Relaxed structures from a DFT study of these cases:
- an O vacancy with added N near the interface of amorphous Al2O3 on amorphous In3GaZn2O8
- an O vacancy near the interface of amorphous Al2O3 on amorphous In3GaZn2O8

They can include metastable forms and reference structures, such as a clean host or a free molecule. Learned potentials proposed many of the starting structures, and made any amorphous part.

A periodic cell (Al52Ga10In30NO157Zn20, charge +3, net moment 2 μB), relaxed in r2SCAN:
270
Lattice="11 0 0 0 11 0 0 0 26.1985" pbc="T T T"
O 0.387 10.148 0.204
O 7.566 9.41 0.259
In 8.364 3.508 0.365
In 2.563 3.743 0.521
Zn 6.875 0.145 0.711
Zn 3.574 0.398 0.695
O 5.628 7.117 0.663
Ga 5.774 5.235 1.04
O 6.046 3.203 1.106
O 9.266 5.198 1.15
In 3.54 7.476 1.112
In 9.431 9.164 1.098
O 1.381 7.794 1.207
O 3.883 5.2 1.433
In 0.157 6.067 1.38
Zn 0.073 2.57 1.569
O 3.319 9.742 1.675
O 3.334 2.058 1.846
O 9.223 2.32 1.861
Zn 1.405 9.841 1.907
O 1.129 4.067 2.268
O 5.875 0.019 2.417
O 0.896 0.951 2.522
O 9.435 7.569 2.538
In 5.48 2.033 2.63
O 8.911 10.538 2.609
O 6.508 5.522 2.815
Zn 8.449 5.807 2.809
O 4.092 7.426 3.176
Zn 3.997 4.735 3.305
Ga 10.413 0.23 3.388
Ga 2.416 1.704 3.451
In 4.249 9.611 3.538
O 0.732 6.578 3.615
O 0.379 9.576 3.645
Zn 8.892 2.697 3.705
O 7.181 1.911 4.013
Ga 10.468 7.899 3.992
O 4.541 3.091 4.079
O 9.539 4.486 4.15
In 7.268 10.714 4.134
In 0.718 4.533 4.299
In 6.005 6.988 4.319
Zn 2.532 7.063 4.315
O 3.222 0.289 4.375
O 6.023 9.057 4.397
O 10.009 1.302 4.807
O 2.877 5.225 4.764
O 1.649 2.64 4.862
O 8.037 6.875 5.037
O 2.939 8.685 5.322
Zn 1.234 9.49 5.438
In 5.917 2.576 5.615
O 8.556 9.929 5.625
O 10.661 8.118 5.828
In 8.7 5.091 5.947
O 6.081 0.488 5.965
Zn 4.054 0.43 6.111
O 6.802 4.308 6.136
O 5.135 6.777 6.252
Zn 1.337 1.581 6.413
O 0.713 4.945 6.409
In 2.707 4.154 6.547
In 9.604 0.344 6.611
O 4.033 2.369 6.629
In 8.541 8.148 6.699
O 0.704 10.758 6.887
N 9.122 3.092 7.014
Zn 0.349 6.678 7.036
O 10.222 2.562 7.242
In 3.96 8.2 7.156
Zn 5.737 5.338 7.359
O 9.344 6.315 7.558
O 4.204 10.259 7.648
O 1.795 2.671 7.916
O 1.734 7.867 7.854
In 6.414 10.768 7.934
O 7.082 8.739 8.054
O 4.019 4.697 8.191
O 8.418 0.643 8.273
Ga 0.85 9.489 8.318
O 5.938 1.756 8.735
In 3.888 2.516 8.737
O 10.099 9.183 8.834
In 7.702 2.814 8.959
O 6.789 4.807 8.985
Zn 8.612 5.599 9.254
O 4.382 8.005 9.266
In 0.342 3.104 9.394
O 9.409 3.844 9.734
Zn 2.253 7.488 9.815
O 10.932 1.118 9.884
O 1.799 9.638 9.877
In 3.939 10.049 9.88
In 6.557 8.229 10.048
O 3.337 1.027 10.051
O 6.078 10.332 10.126
In 9.222 0.03 10.168
In 4.802 5.169 10.159
O 1.954 3.756 10.45
O 8.488 7.192 10.384
Ga 10.141 8.045 10.371
O 0.497 6.856 10.564
Zn 1.53 0.441 10.662
O 4.677 3.182 10.71
Zn 5.891 1.433 10.839
O 7.935 1.627 10.841
O 3.185 6.329 11.074
O 6.003 6.491 11.196
O 9.827 9.517 11.525
Ga 3.095 2.736 11.671
In 1.442 5.306 11.882
O 3.712 9.533 12.014
In 9.025 2.882 12.109
Zn 7.871 6.397 12.146
O 2.028 1.335 12.281
In 4.488 7.481 12.329
O 10.799 3.893 12.356
O 7.842 4.55 12.569
O 6.262 8.646 12.565
O 5.225 1.255 12.664
O 2.951 4.105 12.882
Zn 5.427 10.368 12.863
O 9.994 1.294 13.248
Ga 9.899 8.986 13.313
O 8.671 7.586 13.469
Ga 0.806 1.425 13.613
In 2.423 9.442 13.65
O 0.598 8.364 13.688
O 0.833 5.663 13.937
O 3.384 7.511 14.006
Al 10.909 4.206 14.092
Ga 5.87 2.061 14.167
O 7.725 2.405 14.275
O 5.668 3.894 14.273
Al 7.479 4.253 14.28
Zn 3.839 4.5 14.44
In 7.106 8.507 14.561
O 1.3 10.944 14.566
O 0.883 2.884 14.715
O 6.308 10.449 14.657
O 9.391 9.928 14.828
O 9.376 4.516 14.913
Al 0.713 7.076 14.912
In 9.114 1.065 15.217
O 7.245 5.739 15.332
O 3.044 9.385 15.7
O 10.177 7.249 15.821
O 5.244 1.592 15.893
O 4.035 5.785 15.936
Al 8.948 5.96 15.916
Al 3.617 7.64 15.865
O 5.602 7.704 15.925
O 1.886 6.869 16.175
Al 6.106 0.069 16.28
O 2.986 3.537 16.264
Al 9.749 8.951 16.314
Al 1.806 10.523 16.273
Al 5.756 5.878 16.409
Al 1.194 2.651 16.486
O 8.057 8.486 16.605
O 10.349 2.076 16.667
Al 2.341 5.198 16.701
O 7.787 0.42 16.769
O 2.025 1.152 16.862
Al 4.529 2.884 16.937
O 0.269 9.715 16.933
O 0.612 4.317 17.035
O 5.731 4.191 17.216
Al 9.761 3.573 17.446
O 5.471 9.861 17.391
O 8.867 5.145 17.478
Al 6.526 8.301 17.484
O 8.023 2.88 17.844
O 3.825 7.77 17.846
O 6.612 6.434 17.962
Al 7.258 4.46 18.113
O 2.57 10.266 18.199
Al 7.896 1.221 18.348
O 4.188 2.029 18.42
O 2.519 5.32 18.445
Al 4.07 9.419 18.354
Al 2.518 1.141 18.695
Al 0.812 9.623 18.673
O 1.399 2.582 18.8
Al 2.696 6.977 18.947
Al 1.097 4.383 19.103
O 6.455 0.606 19.181
O 10.166 3.504 19.234
O 1.31 8.006 19.167
O 6.822 8.582 19.24
O 10.135 9.099 19.282
O 9.311 0.885 19.365
O 0.019 5.752 19.503
O 0.774 0.214 19.562
Al 10.868 1.857 19.552
Al 7.209 6.853 19.682
Al 5.046 1.558 19.932
O 7.497 4.761 19.868
Al 10.655 7.454 19.935
Al 9.414 5.061 20.034
O 8.91 6.834 20.065
O 4.522 9.387 20.145
Al 6.373 10.016 20.305
Al 9.464 10.36 20.275
O 3.344 0.892 20.383
O 3.438 6.808 20.529
O 5.89 2.868 20.912
O 1.859 4.317 20.875
O 5.93 6.429 20.86
O 7.962 10.226 21.1
O 0.426 1.916 21.284
Al 6.114 4.678 21.279
Al 4.817 7.794 21.285
O 5.55 0.391 21.411
Al 0.935 0.199 21.454
Al 3.776 10.502 21.485
Al 2.955 5.512 21.611
O 0.152 7.445 21.649
O 2.068 9.843 21.565
O 9.766 4.696 21.745
O 10.401 10.408 21.75
O 6.16 8.796 21.977
Al 1.401 3.099 22.065
Al 6.447 1.737 22.222
O 4.375 4.601 22.184
Al 1.71 8.164 22.402
Al 0.167 5.777 22.552
O 3.634 8.284 22.591
O 8.14 2.155 22.693
Al 7.584 9.5 22.66
O 7.16 4.791 22.795
O 1.939 6.328 22.787
Al 8.715 3.886 22.913
O 2.797 2.402 22.954
O 0.709 4.071 23.295
O 3.952 10.9 23.32
O 0.985 0.431 23.448
Al 10.484 9.997 23.447
Al 4.152 3.412 23.477
O 9.019 8.864 23.493
O 5.604 2.387 23.658
O 7.05 10.966 23.655
Al 2.626 0.881 23.861
O 0.765 8.806 23.896
O 10.197 5.967 24.023
O 5.045 6.422 24.125
Al 8.353 1.203 24.222
Al 6.586 5.716 24.213
Al 4.133 7.864 24.209
Al 5.382 10.737 24.345
Al 9.335 7.382 24.484
O 9.803 0.286 24.586
O 9.275 3.564 24.579
O 7.617 7.053 24.829
O 5.372 9.048 24.847
Al 10.974 4.148 24.867
Al 0.475 0.742 25.341
O 4.05 3.42 25.26
O 2.83 8.03 25.373
O 2.3 0.818 25.55
Al 5.733 2.621 25.543
O 6.621 4.566 25.558
O 7.488 1.755 25.671
Al 1.046 8.448 25.656
O 5.198 0.76 25.807
O 0.337 2.491 25.813
Al 6.566 8.135 25.798
O 10.275 7.819 25.921
O 1.073 5.045 25.955

A periodic cell (Al52Ga10In30NO157Zn20, charge +1), relaxed in r2SCAN:
270
Lattice="11 0 0 0 11 0 0 0 26.1985" pbc="T T T"
O 7.602 9.44 0.234
O 0.367 10.068 0.205
In 8.307 3.533 0.481
In 2.603 3.77 0.596
Zn 6.965 0.197 0.69
Zn 3.623 0.362 0.714
O 5.612 7.17 0.668
Ga 5.788 5.289 1.044
O 6.059 3.213 1.116
In 3.521 7.474 1.14
In 9.45 9.106 1.078
O 9.178 5.231 1.209
O 1.351 7.732 1.167
O 3.905 5.225 1.444
In 0.109 6.016 1.371
Zn 0.112 2.479 1.615
O 3.336 9.7 1.69
O 3.354 2.039 1.827
O 9.257 2.304 1.86
Zn 1.425 9.798 1.912
O 1.114 4.042 2.227
O 5.933 10.998 2.365
O 0.954 0.88 2.526
O 9.474 7.548 2.516
In 5.509 1.995 2.632
O 8.963 10.518 2.574
O 6.476 5.52 2.826
Zn 8.461 5.795 2.972
O 4.103 7.393 3.199
Ga 10.456 0.153 3.415
Zn 4.182 4.793 3.357
Ga 2.471 1.678 3.46
O 0.767 6.546 3.574
O 0.421 9.52 3.639
In 4.256 9.55 3.578
Zn 8.975 2.678 3.738
O 7.25 1.871 3.971
Ga 10.506 7.85 3.982
O 4.607 3.081 4.064
O 9.586 4.481 4.15
In 7.298 10.671 4.108
O 3.385 0.318 4.33
In 0.752 4.527 4.285
In 6.069 6.934 4.428
Zn 2.547 7.041 4.35
O 6.068 9.013 4.37
O 2.912 5.199 4.731
O 10.156 1.328 4.763
O 1.703 2.65 4.832
O 8.134 6.789 5.019
O 2.885 8.712 5.297
Zn 1.161 9.509 5.513
In 6.053 2.593 5.599
O 8.675 9.969 5.557
O 10.691 8.048 5.807
O 6.691 4.492 5.896
O 6.172 0.492 5.987
Zn 4.093 0.498 6.115
In 8.762 4.899 6.067
Zn 0.906 1.726 6.346
O 5.047 6.792 6.258
O 0.761 4.914 6.399
In 2.751 4.058 6.483
In 9.327 0.63 6.58
O 4.186 2.406 6.616
In 8.624 8.155 6.65
N 8.835 2.902 6.929
O 0.588 10.761 6.888
Zn 0.357 6.628 7.067
In 3.878 8.223 7.147
Zn 5.703 5.325 7.322
O 10.243 2.466 7.357
O 9.375 6.311 7.58
O 4.195 10.279 7.635
O 1.858 2.581 7.835
O 1.693 7.888 7.854
O 7.034 8.652 7.901
In 6.379 10.722 7.975
O 3.986 4.679 8.172
Ga 0.78 9.536 8.302
O 8.345 0.448 8.381
In 3.894 2.479 8.709
O 5.921 1.712 8.834
In 7.761 2.77 8.82
O 6.751 4.815 8.931
O 10.072 9.13 8.87
In 0.284 3.06 9.199
Zn 8.59 5.565 9.239
O 4.323 7.984 9.231
O 9.395 3.864 9.831
Zn 2.203 7.516 9.815
In 6.519 8.104 9.861
O 1.778 9.657 9.853
In 3.929 10.056 9.887
O 3.304 1.03 10.058
O 10.857 1.183 10.072
In 4.749 5.183 10.104
O 6.072 10.163 10.128
In 9.187 0.012 10.235
O 1.824 3.742 10.411
O 8.447 7.161 10.39
Ga 10.097 8.021 10.379
O 0.475 6.871 10.614
Zn 1.498 0.454 10.651
O 4.603 3.215 10.712
O 7.921 1.66 10.845
Zn 5.908 1.609 10.874
O 3.144 6.334 11.065
O 5.963 6.488 11.161
Ga 2.986 2.764 11.602
O 9.797 9.481 11.564
In 9.104 2.979 11.934
In 1.388 5.308 11.869
O 3.716 9.525 12.01
Zn 7.81 6.418 12.16
O 2.034 1.322 12.298
In 4.458 7.47 12.317
O 10.807 3.956 12.441
O 7.888 4.567 12.634
O 5.301 1.218 12.667
O 6.225 8.56 12.693
Zn 5.5 10.336 12.812
O 2.903 4.111 12.854
O 9.973 1.358 13.249
Ga 9.896 8.949 13.337
O 8.677 7.548 13.523
Ga 0.785 1.438 13.598
In 2.431 9.463 13.645
O 0.605 8.371 13.729
O 0.866 5.662 14.014
O 3.367 7.527 14.015
Ga 5.878 2.034 14.188
Al 10.924 4.216 14.167
O 5.652 3.877 14.268
Al 7.481 4.222 14.315
O 7.699 2.411 14.411
Zn 3.824 4.476 14.401
In 7.111 8.511 14.596
O 1.294 10.956 14.565
O 0.905 2.873 14.733
O 6.341 10.469 14.672
O 9.392 9.922 14.843
Al 0.733 7.089 14.952
O 9.416 4.487 15.06
In 9.125 1.071 15.204
O 7.252 5.707 15.376
O 3.054 9.401 15.712
O 5.239 1.58 15.922
O 4.03 5.782 15.911
O 10.194 7.26 15.866
Al 3.62 7.649 15.859
O 5.6 7.697 15.947
Al 8.946 5.987 15.964
O 1.902 6.898 16.223
Al 6.132 0.073 16.294
O 2.996 3.536 16.272
Al 9.753 8.963 16.334
Al 1.809 10.538 16.26
Al 5.742 5.872 16.412
Al 1.214 2.648 16.495
O 8.065 8.46 16.633
O 10.372 2.066 16.681
Al 2.358 5.205 16.692
O 7.817 0.406 16.787
O 2.054 1.153 16.87
Al 4.532 2.881 16.947
O 0.282 9.732 16.935
O 0.634 4.328 17.021
O 5.717 4.197 17.232
Al 9.763 3.6 17.371
O 5.485 9.862 17.4
O 8.876 5.188 17.548
Al 6.52 8.291 17.498
O 8.026 2.905 17.808
O 3.839 7.772 17.863
O 6.595 6.431 17.977
Al 7.25 4.475 18.116
O 2.584 10.279 18.221
Al 7.908 1.25 18.335
O 4.199 2.05 18.448
O 2.536 5.32 18.444
Al 4.076 9.423 18.352
Al 2.539 1.155 18.702
Al 0.827 9.64 18.669
O 1.42 2.595 18.793
Al 2.694 6.981 18.947
Al 1.093 4.394 19.074
O 6.462 0.638 19.163
O 10.188 3.518 19.17
O 1.317 8.026 19.167
O 6.813 8.582 19.252
O 10.136 9.118 19.261
O 9.316 0.912 19.36
O 0.032 5.782 19.445
Al 10.873 1.877 19.526
O 0.773 0.228 19.553
Al 7.201 6.851 19.694
O 7.485 4.774 19.87
Al 9.421 5.069 19.939
Al 10.651 7.468 19.908
Al 5.069 1.591 19.964
O 8.912 6.843 20.036
O 4.521 9.402 20.145
Al 6.371 10.042 20.286
Al 9.468 10.381 20.256
O 3.336 0.927 20.403
O 3.419 6.821 20.545
O 1.839 4.338 20.886
O 5.923 6.44 20.879
O 5.912 2.877 20.963
O 7.962 10.25 21.072
O 0.431 1.925 21.265
Al 6.135 4.681 21.307
Al 4.814 7.812 21.297
Al 0.944 0.21 21.443
O 5.56 0.414 21.386
Al 3.787 10.53 21.471
O 9.825 4.67 21.622
Al 2.935 5.528 21.631
O 0.138 7.463 21.625
O 2.077 9.849 21.551
O 10.404 10.421 21.732
O 6.15 8.832 21.987
Al 1.376 3.115 22.064
O 4.36 4.619 22.203
Al 6.52 1.719 22.288
Al 1.694 8.172 22.389
Al 0.1 5.779 22.506
O 3.612 8.272 22.6
O 8.182 2.316 22.693
Al 7.555 9.6 22.658
O 7.179 4.878 22.82
O 1.872 6.317 22.799
O 2.766 2.435 22.996
Al 8.818 4.123 22.974
O 0.626 4.051 23.307
O 3.975 10.928 23.288
O 1 0.433 23.423
Al 10.45 10.017 23.428
Al 4.149 3.426 23.494
O 8.976 8.919 23.484
O 7.031 0.106 23.572
O 5.606 2.426 23.674
O 9.818 5.898 23.771
Al 2.638 0.873 23.852
O 0.736 8.813 23.875
O 4.996 6.439 24.145
Al 6.549 5.766 24.23
Al 4.13 7.908 24.224
Al 8.56 1.532 24.264
Al 5.408 10.803 24.327
Al 9.245 7.393 24.418
O 9.831 0.331 24.578
O 9.331 3.388 24.622
O 7.551 7.115 24.837
O 5.371 9.107 24.838
Al 0.07 3.842 24.933
O 4.036 3.425 25.28
Al 0.528 0.614 25.352
O 2.818 8.039 25.373
O 2.343 0.633 25.529
Al 5.733 2.633 25.554
O 6.623 4.61 25.57
Al 1.028 8.399 25.631
O 7.508 1.799 25.683
O 5.218 0.79 25.805
O 10.263 7.738 25.828
Al 6.544 8.2 25.82
O 0.444 2.337 25.852
O 1.004 4.959 25.928

A periodic cell (Al52Ga10In30NO157Zn20, charge +4, net moment 1 μB), relaxed in r2SCAN:
270
Lattice="11 0 0 0 11 0 0 0 26.1985" pbc="T T T"
O 0.372 10.102 0.215
O 7.568 9.428 0.261
In 8.345 3.515 0.386
In 2.585 3.751 0.58
Zn 6.893 0.168 0.728
Zn 3.585 0.372 0.71
O 5.606 7.127 0.683
O 6.024 3.204 1.107
Ga 5.772 5.242 1.053
In 3.514 7.461 1.138
In 9.422 9.136 1.116
O 9.229 5.205 1.171
O 1.353 7.752 1.202
In 0.135 6.024 1.382
O 3.883 5.207 1.456
Zn 0.075 2.523 1.601
O 3.309 9.708 1.681
O 3.323 2.037 1.843
O 9.219 2.313 1.854
Zn 1.399 9.819 1.925
O 1.108 4.052 2.258
O 5.87 0.013 2.409
O 0.897 0.918 2.535
O 9.432 7.553 2.543
In 5.477 2.025 2.635
O 8.911 10.532 2.609
O 6.486 5.511 2.834
Zn 8.438 5.797 2.851
O 4.088 7.405 3.196
Zn 4.063 4.767 3.347
Ga 10.413 0.198 3.413
Ga 2.422 1.688 3.462
O 0.729 6.556 3.617
In 4.242 9.59 3.552
Zn 8.896 2.682 3.709
O 0.378 9.548 3.653
O 7.18 1.905 4.006
Ga 10.463 7.872 4.003
O 4.536 3.082 4.079
In 7.269 10.711 4.141
O 9.542 4.471 4.157
In 0.723 4.518 4.308
Zn 2.523 7.05 4.337
In 6.015 6.989 4.344
O 3.241 0.281 4.374
O 6.027 9.054 4.394
O 10.006 1.292 4.812
O 2.877 5.212 4.772
O 1.642 2.624 4.86
O 8.058 6.866 5.029
O 2.938 8.679 5.326
Zn 1.225 9.465 5.457
In 5.921 2.574 5.616
O 8.572 9.919 5.619
O 10.666 8.098 5.836
O 6.094 0.487 5.968
In 8.707 5.081 5.958
Zn 4.064 0.425 6.115
O 6.796 4.32 6.109
O 5.137 6.772 6.262
Zn 1.345 1.57 6.42
O 0.712 4.933 6.417
In 9.604 0.337 6.621
O 4.036 2.365 6.627
In 2.708 4.151 6.559
In 8.556 8.143 6.706
O 0.704 10.751 6.891
N 9.112 3.086 7.027
Zn 0.354 6.664 7.054
O 10.216 2.562 7.247
In 3.959 8.194 7.164
Zn 5.744 5.329 7.362
O 9.347 6.306 7.566
O 4.212 10.253 7.648
O 1.8 2.664 7.918
O 1.737 7.863 7.86
In 6.419 10.762 7.938
O 7.084 8.731 8.045
O 4.023 4.692 8.193
O 8.421 0.637 8.282
Ga 0.852 9.486 8.326
O 5.94 1.748 8.738
In 3.897 2.51 8.736
O 10.099 9.177 8.832
In 7.704 2.806 8.965
O 6.796 4.798 8.982
Zn 8.613 5.592 9.264
O 4.387 7.999 9.27
In 0.346 3.104 9.39
O 9.411 3.836 9.759
Zn 2.252 7.489 9.823
O 10.933 1.119 9.887
O 1.804 9.636 9.882
In 3.946 10.046 9.878
O 3.345 1.022 10.047
In 6.56 8.22 10.037
O 6.086 10.322 10.128
In 9.223 0.034 10.181
In 4.796 5.173 10.158
O 8.489 7.189 10.388
Ga 10.14 8.043 10.37
O 1.948 3.767 10.453
O 0.497 6.859 10.572
Zn 1.538 0.445 10.653
O 4.677 3.186 10.71
Zn 5.889 1.433 10.837
O 7.933 1.631 10.849
O 3.185 6.333 11.082
O 6.007 6.486 11.195
O 9.829 9.514 11.526
Ga 3.093 2.75 11.664
In 1.439 5.316 11.891
O 3.727 9.536 12.012
In 9.039 2.907 12.084
Zn 7.87 6.408 12.152
O 2.035 1.344 12.272
In 4.495 7.484 12.327
O 10.802 3.919 12.378
O 7.874 4.568 12.604
O 6.273 8.639 12.571
O 5.236 1.256 12.663
O 2.951 4.113 12.882
Zn 5.445 10.369 12.853
O 9.997 1.312 13.233
Ga 9.909 8.984 13.31
O 8.687 7.581 13.486
Ga 0.808 1.442 13.595
In 2.43 9.453 13.634
O 0.608 8.37 13.698
O 0.85 5.667 13.97
O 3.39 7.522 14.006
Al 10.914 4.217 14.113
Ga 5.881 2.072 14.156
O 7.732 2.415 14.292
O 5.679 3.906 14.286
Al 7.493 4.256 14.304
Zn 3.855 4.524 14.419
O 1.297 10.953 14.544
In 7.12 8.517 14.556
O 0.888 2.887 14.717
O 6.32 10.453 14.652
O 9.395 9.936 14.819
Al 0.729 7.09 14.926
O 9.401 4.506 14.989
In 9.127 1.072 15.199
O 7.265 5.741 15.358
O 3.052 9.403 15.696
O 10.197 7.265 15.845
O 5.257 1.601 15.884
O 4.043 5.799 15.93
Al 8.96 5.985 15.944
Al 3.63 7.66 15.853
O 5.614 7.717 15.926
O 1.901 6.889 16.196
Al 1.807 10.541 16.238
Al 6.12 0.081 16.267
O 2.992 3.548 16.258
Al 9.756 8.97 16.306
Al 5.762 5.894 16.406
Al 1.206 2.652 16.479
O 8.071 8.489 16.611
O 10.363 2.072 16.67
Al 2.363 5.209 16.686
O 7.801 0.43 16.76
O 2.056 1.158 16.841
Al 4.546 2.903 16.91
O 0.28 9.739 16.919
O 0.624 4.324 17.047
O 5.735 4.213 17.217
Al 9.763 3.588 17.402
O 5.489 9.881 17.394
O 8.891 5.182 17.524
Al 6.536 8.317 17.482
O 8.03 2.907 17.823
O 3.84 7.796 17.836
O 6.616 6.449 17.97
Al 7.261 4.485 18.107
O 2.578 10.287 18.216
Al 7.907 1.245 18.325
Al 4.081 9.443 18.345
O 4.208 2.058 18.401
O 2.522 5.327 18.44
Al 0.823 9.646 18.648
Al 2.556 1.165 18.661
O 1.403 2.565 18.779
Al 2.7 6.995 18.902
Al 1.092 4.364 19.056
O 1.298 8.01 19.137
O 6.467 0.639 19.172
O 10.183 3.511 19.202
O 6.829 8.596 19.246
O 10.125 9.103 19.242
O 9.307 0.897 19.359
Al 10.87 1.855 19.531
O 0.043 5.747 19.548
O 0.751 0.2 19.574
Al 7.209 6.866 19.684
Al 10.643 7.454 19.819
Al 5.068 1.606 19.912
O 7.496 4.784 19.868
Al 9.405 5.038 20
O 8.929 6.837 20.065
O 4.527 9.417 20.147
Al 6.381 10.049 20.284
Al 9.467 10.365 20.253
O 3.355 0.947 20.363
O 3.443 6.832 20.488
O 1.855 4.272 20.84
O 5.886 2.909 20.92
O 5.934 6.454 20.877
O 7.967 10.23 21.093
O 0.41 1.91 21.279
Al 6.118 4.705 21.29
Al 4.808 7.816 21.288
Al 0.93 0.198 21.446
O 5.563 0.432 21.395
Al 2.939 5.498 21.495
Al 3.814 10.584 21.451
O 0.153 7.481 21.613
O 2.115 9.873 21.564
O 9.749 4.632 21.707
O 10.425 10.342 21.727
O 6.125 8.83 21.998
Al 1.4 3.082 22.055
Al 6.44 1.775 22.234
O 4.323 4.628 22.183
Al 1.758 8.273 22.434
Al 0.042 5.677 22.551
O 1.763 6.369 22.564
O 3.604 8.193 22.628
O 8.129 2.178 22.715
Al 7.562 9.527 22.656
O 7.15 4.812 22.814
O 2.781 2.4 22.973
Al 8.705 3.911 22.953
O 0.707 4.076 23.299
O 3.965 10.896 23.292
O 0.978 0.42 23.429
Al 10.463 10.004 23.441
Al 4.128 3.435 23.491
O 9.001 8.883 23.471
O 5.587 2.421 23.66
O 7.04 10.98 23.66
Al 2.626 0.857 23.854
O 10.011 6.005 23.893
O 0.756 8.808 23.884
Al 8.353 1.215 24.237
Al 6.568 5.73 24.239
O 5 6.373 24.161
Al 4.138 7.841 24.252
Al 5.376 10.735 24.352
Al 9.264 7.412 24.481
O 9.802 0.278 24.584
O 9.315 3.519 24.597
O 7.558 7.095 24.839
Al 0.039 3.935 24.913
O 5.343 9.05 24.871
O 4.027 3.422 25.273
Al 0.492 0.658 25.358
O 2.793 7.975 25.366
O 2.313 0.698 25.534
Al 5.713 2.617 25.551
O 6.634 4.578 25.575
O 7.48 1.764 25.678
Al 1.019 8.417 25.664
O 5.191 0.765 25.801
O 0.379 2.389 25.835
Al 6.542 8.163 25.842
O 1.04 4.981 25.936
O 10.251 7.802 25.892
